Relaxed point defects in Mg2TiO4 (P4122)

Each is one defect in a periodic cell, named by the atoms that it adds and removes. Nearby atoms may have rearranged, and its site needn't be the most stable one. Unless it was free, the lattice is the bulk crystal's, which may come from another functional.

O in place of one Ti atom (Mg32O65Ti15, charge -2), loosely relaxed in r2SCAN:
112
Lattice="5.9777 5.9777 -8.396 5.9777 -5.9777 -8.396 -5.9777 5.9777 -8.396" pbc="T T T"
Mg 4.509 5.971 -23.09
Mg 5.964 4.493 -20.989
O 4.427 5.817 -21.045
O 7.522 3.074 -20.839
Mg 4.459 7.449 -19.962
O 2.911 4.461 -19.055
Ti 7.379 2.986 -18.868
O 6.128 4.413 -18.91
O 6.099 1.565 -18.847
Ti 1.536 2.923 -18.79
O 2.886 7.523 -18.762
O 8.851 1.55 -18.747
Mg 4.461 4.463 -17.837
O 1.401 2.99 -16.971
O 7.539 2.884 -16.923
O 1.551 8.828 -16.945
O 4.248 0.006 -16.76
O 7.497 0.168 -16.807
O 10.416 0.16 -16.778
Ti 8.956 1.406 -16.79
Mg 0.064 1.502 -16.812
Mg 5.874 1.526 -16.792
O 1.56 6.124 -16.823
O 4.415 6.134 -16.767
Ti 2.983 7.366 -16.798
O 4.555 3.02 -16.576
O 2.92 0.684 -16.538
Mg 1.524 4.459 -15.741
Mg 7.42 4.465 -15.721
Mg 1.533 10.311 -15.687
O 9.084 1.544 -14.834
Ti 4.478 2.952 -14.754
O 3.077 7.541 -14.835
O 5.83 1.533 -14.742
O -0.116 1.551 -14.747
Ti -1.394 2.984 -14.723
O -0.147 4.41 -14.675
Mg -1.473 5.97 -14.713
Mg 4.514 5.972 -14.675
O -0.142 7.543 -14.734
Ti -1.422 8.974 -14.7
O -0.136 10.385 -14.69
O 9.092 -1.552 -14.61
Mg 4.402 0.066 -14.641
O 5.833 4.454 -14.59
O 3.078 -1.556 -14.522
O 3.071 4.481 -14.518
O 3.232 1.671 -14.322
Mg 7.465 1.515 -13.688
Mg 1.492 1.514 -13.581
Mg 1.511 7.454 -13.624
O -1.54 3.065 -12.753
O -1.53 9.067 -12.77
O -1.555 5.803 -12.652
O 7.535 -2.801 -12.582
Mg 5.986 -1.488 -12.575
Ti 2.993 -1.424 -12.557
Ti 8.913 -1.441 -12.608
O 4.41 -0.196 -12.562
O 7.559 -0.12 -12.607
O 4.445 3.233 -12.57
Mg 0.01 4.501 -12.595
Mg 5.977 4.527 -12.603
Ti 3.043 4.562 -12.571
O 4.394 5.888 -12.585
O 1.551 -0.175 -12.54
O 7.537 3.075 -12.473
O 1.543 5.831 -12.533
O 1.521 3.11 -12.412
Mg 4.433 1.532 -11.607
Mg -1.502 7.478 -11.586
O -3.078 4.391 -10.698
O -3.174 7.595 -10.692
O 2.881 -1.575 -10.603
O 6.132 -1.551 -10.586
O 2.852 4.441 -10.571
Mg -4.402 6.033 -10.579
O 6.138 -4.453 -10.456
Mg 1.469 -0.002 -10.484
Mg 7.43 -0.026 -10.518
O 0.137 1.571 -10.463
O 6.114 1.576 -10.502
Ti 1.411 3.01 -10.488
Ti 7.382 2.984 -10.524
O 0.123 4.419 -10.49
O 6.181 4.447 -10.498
Mg 1.459 5.982 -10.491
O 2.871 1.554 -10.364
Mg 4.537 -1.518 -9.474
Mg -1.56 4.365 -9.505
Mg 4.486 4.476 -9.463
O 1.547 2.881 -8.51
O -4.245 5.884 -8.533
O 4.412 0.148 -8.387
O 1.559 0.153 -8.415
Ti 2.987 1.411 -8.407
Mg -0.004 1.485 -8.387
Mg 5.974 1.474 -8.42
O 4.406 -3.099 -8.266
O -1.566 2.87 -8.257
O 4.427 2.877 -8.286
Mg 1.488 4.48 -7.335
O 3.104 1.546 -6.442
O -0.15 1.586 -6.312
Ti -1.415 3 -6.285
O -0.197 4.443 -6.291
O 3.098 -1.578 -6.202
Mg 1.525 1.524 -5.23
O -1.568 3.075 -4.333
Ti 2.993 -1.438 -4.249
O 1.584 -0.179 -4.234
Mg -1.486 1.534 -3.101

O in place of one Ti atom (Mg32O65Ti15, charge -4), loosely relaxed in r2SCAN:
112
Lattice="5.9777 5.9777 -8.396 5.9777 -5.9777 -8.396 -5.9777 5.9777 -8.396" pbc="T T T"
Mg 4.493 6.004 -23.077
O 4.452 3.107 -21.144
Mg 5.976 4.524 -20.983
O 4.433 5.84 -21.04
O 7.527 3.103 -20.836
O 2.793 1.613 -19.055
O 2.915 4.461 -19.054
O 6.098 1.611 -18.878
Ti 7.378 3.018 -18.876
O 6.135 4.466 -18.926
Ti 1.499 2.899 -18.784
O 2.926 7.48 -18.771
O 8.825 1.599 -18.744
Mg 4.473 4.508 -17.857
O 1.359 2.986 -16.967
O 1.594 8.842 -16.979
O 7.476 2.956 -16.93
O 7.43 0.226 -16.795
Mg 5.84 1.563 -16.811
O 1.581 6.133 -16.808
O 4.435 6.155 -16.773
Ti 2.994 7.404 -16.801
Mg 0.03 7.472 -16.811
O 4.643 -0.048 -16.691
O 10.153 0.192 -16.697
Ti 8.878 1.477 -16.749
O 4.525 3.055 -16.617
Mg 1.516 4.46 -15.748
Mg 7.415 4.509 -15.713
O 9.042 1.616 -14.798
Ti 4.4 2.945 -14.801
O 3.093 7.534 -14.825
Mg 4.406 0.063 -14.705
O -0.166 1.585 -14.718
O 5.791 1.582 -14.723
Ti -1.416 3.018 -14.706
O -0.148 4.439 -14.675
Mg -1.469 6.001 -14.703
Mg 4.5 5.97 -14.691
O -0.128 7.545 -14.725
Ti -1.358 9.021 -14.696
O 9.102 -1.539 -14.597
O 3.143 1.616 -14.555
O 5.816 4.472 -14.627
O -0.102 10.381 -14.646
O 3.091 -1.587 -14.489
O 3.054 4.481 -14.527
Mg 7.427 1.502 -13.696
Mg 1.489 1.533 -13.623
Mg 1.523 7.484 -13.626
O -1.514 3.096 -12.757
O 4.413 -2.887 -12.707
O 4.407 3.179 -12.652
Mg 5.986 4.5 -12.664
O 7.543 -2.793 -12.57
Mg 5.987 -1.473 -12.563
Ti 2.998 -1.397 -12.571
Ti 8.921 -1.444 -12.6
O 4.409 -0.151 -12.587
O 7.561 -0.121 -12.609
Mg 0.021 4.522 -12.597
O -1.547 5.83 -12.643
O 4.406 5.882 -12.599
O 1.563 -0.136 -12.547
O 7.58 3.058 -12.543
Ti 3.063 4.562 -12.533
O 1.559 5.852 -12.527
O 1.539 3.114 -12.422
Mg -1.482 1.504 -11.571
Mg 4.471 1.553 -11.563
Mg -1.522 7.497 -11.572
O -3.056 4.32 -10.735
O 6.161 4.275 -10.702
O 2.89 -1.536 -10.602
O 6.131 -1.524 -10.579
Ti 7.407 2.951 -10.591
O 2.887 4.451 -10.581
O 6.104 -4.392 -10.504
Mg 1.495 0.036 -10.482
Mg 7.462 -0.039 -10.502
O 6.148 1.516 -10.5
O 0.166 1.594 -10.459
Ti 1.453 3.051 -10.48
O 0.142 4.421 -10.506
Mg 1.463 6.011 -10.471
O 2.898 1.574 -10.351
Mg -4.323 5.986 -10.285
Mg 4.538 -1.495 -9.467
Mg -1.569 4.419 -9.463
Mg 4.955 4.653 -9.221
O -5.301 5.677 -8.612
O 1.564 2.91 -8.501
O -2.855 5.735 -8.487
Mg 5.977 -4.489 -8.41
O 1.585 0.19 -8.411
O 4.43 0.181 -8.382
Mg 0.011 1.504 -8.386
Ti 3.014 1.462 -8.385
O 4.381 -3.067 -8.262
O 4.483 2.919 -8.27
O -1.541 2.874 -8.244
Mg -4.31 4.574 -7.463
Mg 1.499 4.527 -7.35
O 3.107 1.566 -6.438
O -0.138 1.578 -6.299
Ti -1.398 3.003 -6.273
O 3.102 -1.528 -6.206
O -0.158 4.413 -6.239
Mg 1.53 1.531 -5.207
Ti 2.975 -1.401 -4.236
O 1.588 -0.17 -4.211
Mg -1.52 1.531 -3.111

O in place of one Ti atom (Mg32O65Ti15, charge -6), loosely relaxed in r2SCAN:
112
Lattice="5.9777 5.9777 -8.396 5.9777 -5.9777 -8.396 -5.9777 5.9777 -8.396" pbc="T T T"
O 4.423 3.118 -21.147
Mg 5.952 4.544 -20.984
O 4.404 5.862 -21.047
O 7.474 3.119 -20.839
O 2.918 4.447 -19.054
O 2.825 1.587 -19.011
O 6.125 1.609 -18.882
Ti 7.379 3.047 -18.9
O 6.106 4.483 -18.929
Mg 1.495 5.933 -18.883
O 8.861 1.681 -18.796
Ti 1.5 2.873 -18.779
O 2.918 7.47 -18.769
Mg 4.462 4.455 -17.838
O 1.561 8.806 -16.979
O 7.724 0.292 -16.907
O 1.401 2.956 -16.95
O 7.493 3.004 -16.94
Mg 5.992 1.49 -16.789
Ti 8.967 1.583 -16.794
O 1.561 6.119 -16.81
O 4.415 6.117 -16.778
Ti 2.988 7.408 -16.793
O 10.214 0.294 -16.679
O 4.573 2.954 -16.639
Mg 1.512 4.456 -15.751
Mg 4.106 -0.024 -15.264
O 9.07 1.681 -14.791
Ti 4.472 2.873 -14.809
O 3.056 7.47 -14.817
Mg 10.45 0.059 -14.694
O -0.148 1.609 -14.705
O 5.857 1.618 -14.705
Ti -1.403 3.046 -14.689
O -0.131 4.484 -14.657
Mg 4.482 5.932 -14.706
Mg -1.477 6.029 -14.707
O -0.158 7.58 -14.732
Ti -1.421 9.06 -14.714
O 9.047 -1.519 -14.603
O 3.151 1.584 -14.581
O 5.811 4.454 -14.642
O -0.148 10.4 -14.634
O 3.032 -1.657 -14.461
O 3.057 4.448 -14.537
Mg 7.471 1.507 -13.676
Mg 1.506 1.538 -13.629
Mg 1.488 7.502 -13.628
O 4.36 -2.905 -12.653
O -1.498 3.121 -12.75
O 4.413 3.159 -12.669
Mg 5.995 4.504 -12.669
Ti 3.006 -1.359 -12.584
Ti 8.895 -1.441 -12.623
O 7.541 -0.121 -12.592
Mg 0.024 4.545 -12.604
Ti 3.061 4.536 -12.571
O -1.543 5.862 -12.646
O 4.414 5.857 -12.6
O 7.54 -2.815 -12.525
Mg 5.957 -1.473 -12.525
O 4.389 -0.168 -12.494
O 1.54 -0.115 -12.547
O 7.595 3.072 -12.539
O 1.574 5.86 -12.54
O 1.555 3.119 -12.439
Mg -1.493 1.526 -11.564
Mg 4.478 1.557 -11.556
Mg -1.506 7.515 -11.563
O 6.109 4.21 -10.709
O -3.036 4.326 -10.726
O 2.851 -1.504 -10.587
O 6.144 -1.522 -10.552
Ti 7.395 2.96 -10.587
O 0.146 4.42 -10.56
O 2.904 4.457 -10.592
O 6.094 -4.355 -10.489
Mg 1.475 0.05 -10.486
O 6.149 1.499 -10.501
O 0.155 1.6 -10.461
Ti 1.418 3.079 -10.476
Mg 1.503 6.035 -10.496
O 2.893 1.587 -10.352
Mg -4.087 5.959 -9.915
Mg 4.523 -1.448 -9.495
Mg -1.569 4.555 -9.295
Mg 4.835 4.689 -9.283
O -5.486 5.624 -8.631
O 1.526 2.94 -8.512
Mg 5.962 -4.488 -8.404
O 1.569 0.209 -8.407
O 4.406 0.21 -8.389
Mg -0.017 1.495 -8.381
Ti 2.987 1.5 -8.399
Mg 5.991 1.495 -8.415
O -2.985 5.519 -8.391
O 4.461 -2.972 -8.252
O 4.448 2.941 -8.282
O -1.563 2.828 -8.213
O -0.487 5.624 -8.171
Mg -4.408 4.557 -7.498
Mg 1.143 4.688 -7.511
Mg 1.454 -1.448 -7.301
O 3.083 1.589 -6.445
O -0.171 1.501 -6.294
O 3.126 -1.503 -6.208
Ti -1.423 2.956 -6.21
O -0.144 4.218 -6.09
Mg 1.5 1.558 -5.238
O 1.586 -0.168 -4.305
Ti 2.967 -1.358 -4.209
Mg -1.497 1.507 -3.122

O in place of one Ti atom (Mg32O65Ti15, charge -1, atomic moments summing to 0.9 μB), loosely relaxed in r2SCAN:
112
Lattice="5.9777 5.9777 -8.396 5.9777 -5.9777 -8.396 -5.9777 5.9777 -8.396" pbc="T T T"
Mg 4.505 5.976 -23.089
Mg 5.968 4.496 -20.988
O 4.424 5.814 -21.038
O 7.528 3.072 -20.841
Mg 4.46 7.448 -19.961
O 2.904 4.454 -19.042
Ti 7.383 2.982 -18.875
O 6.134 4.41 -18.913
O 8.853 1.543 -18.751
O 6.102 1.557 -18.844
Ti 1.505 2.959 -18.782
O 2.892 7.539 -18.753
Mg 4.468 4.476 -17.85
O 1.411 2.996 -16.97
O 7.545 2.885 -16.925
O 1.558 8.853 -16.934
O 7.503 0.165 -16.805
O 10.422 0.165 -16.777
O 2.984 0.819 -16.757
Ti 8.963 1.41 -16.791
Mg 0.031 1.543 -16.802
Mg 5.935 1.536 -16.787
O 1.561 6.136 -16.817
O 4.416 6.135 -16.763
Ti 2.989 7.371 -16.791
O 4.195 0.019 -16.719
O 4.563 3 -16.61
Mg 1.506 4.474 -15.737
Mg 7.436 4.468 -15.728
Mg 1.548 10.316 -15.66
O 9.074 1.546 -14.833
Ti 4.493 2.977 -14.804
O 3.081 7.54 -14.825
O 5.817 1.537 -14.744
O -0.131 1.557 -14.744
Ti -1.411 2.985 -14.707
O -0.159 4.41 -14.669
Mg -1.474 5.975 -14.706
Mg 4.509 5.969 -14.672
O -0.141 7.546 -14.726
Ti -1.418 8.972 -14.7
O -0.134 10.393 -14.691
O 9.093 -1.551 -14.596
Mg 4.457 0.043 -14.591
O 5.825 4.431 -14.615
O 3.095 -1.553 -14.511
O 3.17 1.585 -14.522
O 3.074 4.451 -14.543
Mg 7.462 1.515 -13.679
Mg 1.478 1.504 -13.597
Mg 1.511 7.449 -13.622
O -1.529 9.072 -12.765
O -1.555 3.07 -12.742
O 7.541 -2.822 -12.552
Mg 5.99 -1.495 -12.567
Ti 8.917 -1.438 -12.605
O 4.412 -0.18 -12.555
O 7.553 -0.125 -12.598
O 4.408 3.144 -12.645
Mg 0.001 4.494 -12.593
Ti 3.028 4.538 -12.583
Mg 5.961 4.483 -12.611
O -1.563 5.807 -12.644
O 4.398 5.847 -12.588
Ti 2.991 -1.429 -12.547
O 1.56 -0.172 -12.543
O 7.532 3.076 -12.462
O 1.55 5.811 -12.546
O 1.526 3.094 -12.424
Mg 4.456 1.519 -11.551
Mg -1.494 7.484 -11.587
O -3.097 4.423 -10.674
O -3.176 7.57 -10.666
O 2.882 -1.574 -10.602
O 6.129 -1.55 -10.571
O 2.86 4.424 -10.593
Mg 1.472 -0.003 -10.478
Mg 7.44 -0.016 -10.511
O 0.136 1.568 -10.462
O 6.127 1.579 -10.479
Ti 1.413 2.992 -10.481
Ti 7.39 2.991 -10.509
O 0.13 4.415 -10.495
O 6.165 4.444 -10.498
Mg 1.467 5.975 -10.493
O 6.134 -4.446 -10.442
O 2.871 1.55 -10.356
Mg 4.522 -1.512 -9.462
Mg -1.553 4.347 -9.52
Mg 4.477 4.478 -9.456
O 1.547 2.884 -8.511
O -4.186 5.99 -8.454
O 1.56 0.156 -8.409
O 4.413 0.154 -8.382
Ti 2.989 1.414 -8.394
Mg -0.002 1.485 -8.382
Mg 5.976 1.484 -8.405
O 4.4 -3.091 -8.261
O -1.561 2.877 -8.251
O 4.424 2.882 -8.281
Mg 1.497 4.477 -7.333
O 3.102 1.55 -6.434
O -0.151 1.578 -6.308
Ti -1.413 2.991 -6.279
O -0.188 4.442 -6.289
O 3.091 -1.572 -6.189
Mg 1.522 1.521 -5.231
O -1.558 3.075 -4.327
Ti 2.984 -1.426 -4.243
O 1.56 -0.184 -4.237
Mg -1.485 1.512 -3.11
Mg 1.529 0.049 -2.196

O in place of one Ti atom (Mg32O65Ti15, charge -3, atomic moments summing to 0.9 μB), loosely relaxed in r2SCAN:
112
Lattice="5.9777 5.9777 -8.396 5.9777 -5.9777 -8.396 -5.9777 5.9777 -8.396" pbc="T T T"
Mg 4.517 5.993 -23.099
O 4.44 5.837 -21.052
Mg 5.978 4.515 -20.993
O 7.527 3.089 -20.836
Mg 4.467 7.47 -19.971
O 2.92 4.483 -19.062
O 2.802 1.624 -19.029
O 6.116 1.595 -18.869
Ti 7.388 3.01 -18.882
O 6.136 4.444 -18.923
O 8.844 1.57 -18.754
Ti 1.521 2.933 -18.786
O 2.899 7.526 -18.762
Mg 4.47 4.495 -17.855
O 1.381 3.054 -16.977
O 7.532 2.914 -16.929
O 1.568 8.864 -16.948
O 7.506 0.194 -16.807
O 10.356 0.181 -16.772
Ti 8.951 1.436 -16.786
Mg 0.041 1.565 -16.8
Mg 5.917 1.579 -16.792
O 4.418 6.149 -16.773
O 1.564 6.157 -16.812
Ti 2.992 7.404 -16.797
O 4.702 -0.028 -16.721
O 4.571 3.046 -16.612
Mg 1.497 4.499 -15.735
Mg 7.407 4.485 -15.72
O 9.066 1.575 -14.828
Ti 4.435 2.934 -14.801
O 3.089 7.526 -14.822
Mg 4.419 0.054 -14.698
O -0.16 1.598 -14.708
O 5.822 1.575 -14.72
Ti -1.423 3.012 -14.703
O -0.168 4.443 -14.666
Mg -1.486 5.998 -14.699
Mg 4.509 5.965 -14.686
O -0.145 7.552 -14.732
Ti -1.391 9.012 -14.698
O -0.107 10.388 -14.683
O 9.1 -1.533 -14.617
O 3.172 1.611 -14.552
O 5.817 4.461 -14.607
O 3.081 -1.617 -14.461
O 3.054 4.476 -14.533
Mg 7.456 1.53 -13.684
Mg 1.505 1.52 -13.637
Mg 1.51 7.478 -13.63
O -1.523 9.082 -12.762
O 4.424 -2.893 -12.704
O -1.555 3.096 -12.744
O 7.554 -2.784 -12.574
Mg 5.991 -1.472 -12.567
Ti 3.004 -1.404 -12.557
Ti 8.923 -1.426 -12.609
O 4.412 -0.159 -12.594
O 7.568 -0.105 -12.609
O 4.401 3.185 -12.624
Mg -0.001 4.515 -12.599
Mg 5.962 4.506 -12.625
Ti 3.036 4.554 -12.583
O -1.568 5.831 -12.638
O 4.387 5.873 -12.589
O 1.564 -0.147 -12.55
O 7.531 3.084 -12.489
O 1.543 5.837 -12.544
O 1.529 3.104 -12.434
Mg 4.457 1.533 -11.576
Mg -1.517 7.501 -11.561
O -3.092 4.37 -10.71
O 2.892 -1.55 -10.597
O 6.134 -1.504 -10.588
O 2.861 4.445 -10.581
O 6.135 4.403 -10.562
O 6.114 -4.379 -10.495
Mg 1.484 0.017 -10.487
Mg 7.446 -0.008 -10.509
O 0.142 1.579 -10.463
O 6.126 1.573 -10.49
Ti 1.416 3.014 -10.497
Ti 7.38 3.004 -10.529
O 0.129 4.408 -10.525
Mg 1.455 5.992 -10.49
O 2.88 1.566 -10.361
Mg -4.414 6.037 -10.438
Mg 4.547 -1.497 -9.47
Mg -1.556 4.384 -9.498
Mg 4.505 4.507 -9.449
O 1.546 2.901 -8.514
O -4.809 5.963 -8.502
O 1.562 0.171 -8.416
O 4.414 0.172 -8.381
Ti 2.989 1.434 -8.389
Mg 0 1.495 -8.38
Mg 5.983 1.501 -8.413
O -2.727 5.611 -8.355
O 4.393 -3.068 -8.261
O 4.432 2.899 -8.282
O -1.546 2.868 -8.244
Mg -4.362 4.492 -7.369
Mg 1.476 4.504 -7.339
O 3.092 1.564 -6.44
O -0.144 1.572 -6.299
Ti -1.409 2.992 -6.264
O 3.077 -1.541 -6.191
O -0.177 4.417 -6.244
Mg 1.522 1.536 -5.208
Ti 2.96 -1.396 -4.231
O 1.559 -0.157 -4.197
Mg -1.502 1.529 -3.114

O in place of one Ti atom (Mg32O65Ti15, charge -5, atomic moments summing to 0.9 μB), loosely relaxed in r2SCAN:
112
Lattice="5.9777 5.9777 -8.396 5.9777 -5.9777 -8.396 -5.9777 5.9777 -8.396" pbc="T T T"
O 4.419 3.115 -21.149
O 4.4 5.856 -21.058
Mg 5.945 4.536 -20.988
O 7.48 3.111 -20.836
O 2.914 4.462 -19.061
O 2.835 1.605 -19.015
O 6.128 1.608 -18.885
Ti 7.382 3.035 -18.902
O 6.113 4.47 -18.927
O 8.864 1.656 -18.781
Ti 1.524 2.896 -18.79
O 2.917 7.478 -18.77
Mg 4.458 4.466 -17.847
O 1.402 2.99 -16.965
O 1.566 8.82 -16.972
O 7.668 0.269 -16.861
O 7.507 2.979 -16.934
Mg 0.018 1.524 -16.786
Mg 5.956 1.527 -16.802
Ti 8.965 1.554 -16.794
O 1.559 6.126 -16.811
O 4.417 6.127 -16.777
Ti 2.988 7.4 -16.794
O 10.261 0.269 -16.725
O 4.573 2.993 -16.623
Mg 1.519 4.465 -15.741
Mg 7.429 4.522 -15.707
Mg 4.198 -0.004 -15.082
O 9.067 1.657 -14.806
Ti 4.45 2.895 -14.798
O 3.061 7.48 -14.817
Mg 10.453 0.047 -14.709
O -0.153 1.608 -14.703
O 5.813 1.58 -14.712
Ti -1.406 3.036 -14.685
O -0.136 4.47 -14.661
Mg 4.493 5.938 -14.697
Mg -1.476 6.021 -14.708
O -0.156 7.573 -14.729
Ti -1.426 9.048 -14.704
O 9.036 -1.523 -14.613
O 3.142 1.605 -14.571
O 5.822 4.453 -14.628
O -0.149 10.391 -14.641
O 3.039 -1.652 -14.461
O 3.063 4.462 -14.528
Mg 7.452 1.511 -13.695
Mg 1.499 1.531 -13.623
Mg 1.493 7.492 -13.622
O -1.502 3.112 -12.752
O 4.371 -2.91 -12.66
O 4.424 3.17 -12.652
Mg 5.995 4.508 -12.653
Ti 3.001 -1.371 -12.572
Ti 8.887 -1.435 -12.637
O 7.536 -0.11 -12.599
Mg 0.031 4.537 -12.601
Ti 3.067 4.543 -12.554
O -1.539 5.849 -12.645
O 4.417 5.867 -12.593
O 7.53 -2.807 -12.54
Mg 5.958 -1.469 -12.54
O 4.381 -0.163 -12.541
O 1.537 -0.129 -12.547
O 7.584 3.068 -12.532
O 1.576 5.856 -12.53
O 1.557 3.114 -12.438
Mg -1.495 1.514 -11.571
Mg 4.463 1.549 -11.569
Mg -1.501 7.509 -11.569
O -3.041 4.326 -10.731
O 6.167 4.287 -10.674
O 2.86 -1.513 -10.593
O 6.131 -1.524 -10.564
Ti 7.403 2.954 -10.58
O 0.146 4.411 -10.552
O 2.915 4.453 -10.58
O 6.14 -4.396 -10.48
Mg 1.475 0.043 -10.484
Mg 7.461 -0.04 -10.495
O 6.138 1.521 -10.504
O 0.153 1.594 -10.464
Ti 1.424 3.068 -10.487
Mg 1.499 6.024 -10.481
O 2.888 1.578 -10.352
Mg -4.191 5.973 -10.102
Mg 4.524 -1.456 -9.485
Mg -1.595 4.494 -9.373
Mg 4.841 4.656 -9.284
O 1.521 2.933 -8.513
O -5.325 5.682 -8.546
O 1.566 0.201 -8.41
O 4.41 0.202 -8.386
Mg -0.014 1.5 -8.384
Ti 2.987 1.487 -8.399
Mg 5.99 1.5 -8.412
O -2.985 5.601 -8.396
O 4.444 -2.999 -8.258
O 4.453 2.933 -8.282
O -0.655 5.685 -8.253
O -1.568 2.842 -8.219
Mg 1.142 4.654 -7.507
Mg -4.382 4.497 -7.424
O 3.088 1.58 -6.446
O -0.162 1.523 -6.291
O 3.115 -1.512 -6.204
Ti -1.427 2.954 -6.215
O -0.194 4.292 -6.123
Mg 1.514 1.55 -5.227
O 1.595 -0.164 -4.257
Ti 2.976 -1.371 -4.225
Mg -1.476 1.51 -3.1

O in place of one Ti atom (Mg32O65Ti15, charge +1, atomic moments summing to 0.8 μB), loosely relaxed in r2SCAN:
112
Lattice="5.9777 5.9777 -8.396 5.9777 -5.9777 -8.396 -5.9777 5.9777 -8.396" pbc="T T T"
Mg 4.506 5.986 -23.087
O 4.451 3.11 -21.151
Mg 5.98 4.505 -20.994
O 4.418 5.818 -21.014
O 7.526 3.074 -20.84
Mg 4.459 7.471 -19.964
O 2.88 4.452 -19.021
Ti 7.394 2.994 -18.876
O 6.141 4.417 -18.919
O 8.854 1.543 -18.756
O 6.091 1.574 -18.796
O 2.886 7.567 -18.768
Mg 4.477 4.555 -17.887
O 1.451 2.985 -16.965
O 3.018 0.793 -16.852
O 7.573 2.897 -16.924
O 1.55 8.869 -16.946
O 4.173 0.034 -16.773
O 7.517 0.18 -16.788
O 10.439 0.175 -16.776
Ti 8.985 1.414 -16.796
Mg 0.025 1.563 -16.79
O 1.564 6.145 -16.827
O 4.408 6.166 -16.779
Ti 2.979 7.394 -16.796
Mg 6.009 1.587 -16.728
O 4.647 3.131 -16.533
Mg 1.507 4.487 -15.735
Mg 1.546 10.296 -15.642
O 9.081 1.554 -14.834
O 3.083 7.54 -14.832
O 5.783 1.515 -14.714
O -0.129 1.564 -14.74
Ti -1.409 2.99 -14.712
O -0.155 4.411 -14.669
O 5.79 4.369 -14.743
Mg 4.487 5.948 -14.715
Mg -1.468 5.983 -14.715
O -0.143 7.561 -14.721
Ti -1.415 8.983 -14.712
O -0.137 10.411 -14.688
O 9.08 -1.549 -14.573
Mg 4.468 -0.001 -14.58
O 3.128 1.533 -14.608
Ti 4.392 2.879 -14.577
O 3.105 -1.551 -14.52
O 3.061 4.417 -14.518
Mg 7.468 1.5 -13.676
Mg 1.465 1.507 -13.591
Mg 1.515 7.478 -13.643
O -1.563 3.089 -12.74
O 4.439 3.113 -12.667
O -1.565 5.809 -12.655
Mg 5.988 -1.492 -12.592
Ti 8.956 -1.429 -12.601
O 4.413 -0.18 -12.554
O 7.549 -0.154 -12.595
Mg -0.004 4.495 -12.598
Mg 5.963 4.482 -12.613
Ti 2.972 4.609 -12.562
O 4.417 5.833 -12.624
O 7.563 -2.885 -12.474
Ti 2.992 -1.429 -12.546
O 1.571 -0.168 -12.549
O 7.52 3.091 -12.483
O 1.547 5.846 -12.542
O 1.551 3.115 -12.439
Mg -1.394 7.481 -11.646
Mg 4.461 1.496 -11.518
O -3.12 4.459 -10.679
O -3.139 7.564 -10.7
O 2.876 -1.566 -10.603
O 6.107 -1.527 -10.553
O 2.872 4.449 -10.612
Mg 1.471 0.01 -10.488
Mg 7.455 0.027 -10.524
O 0.136 1.586 -10.476
O 6.133 1.589 -10.482
Ti 1.413 2.993 -10.486
Ti 7.384 3.005 -10.517
O 0.138 4.428 -10.511
O 6.148 4.457 -10.511
Mg 1.45 5.99 -10.456
O 6.146 -4.42 -10.436
Ti 7.379 -2.907 -10.381
O 2.867 1.571 -10.361
Mg -1.548 4.298 -9.567
Mg 4.477 4.489 -9.451
Mg 4.475 -1.489 -9.443
O 1.55 2.901 -8.524
O -4.113 6.007 -8.472
O 1.562 0.171 -8.421
O 4.409 0.171 -8.385
Ti 2.984 1.427 -8.393
Mg -0.002 1.495 -8.391
Mg 5.975 1.487 -8.408
O 4.414 -3.079 -8.265
O 4.425 2.898 -8.276
O -1.566 2.887 -8.246
Mg 1.495 -1.495 -7.366
Mg 1.501 4.486 -7.337
O 3.108 1.569 -6.439
O -0.157 1.561 -6.321
Ti -1.408 2.973 -6.277
O -0.174 4.426 -6.284
O 3.097 -1.56 -6.196
Mg 1.514 1.522 -5.264
Ti 2.986 -1.428 -4.258
O 1.541 -0.177 -4.27
O -1.547 3.079 -4.324
Mg -1.486 1.503 -3.124
Mg 1.465 0.039 -2.254
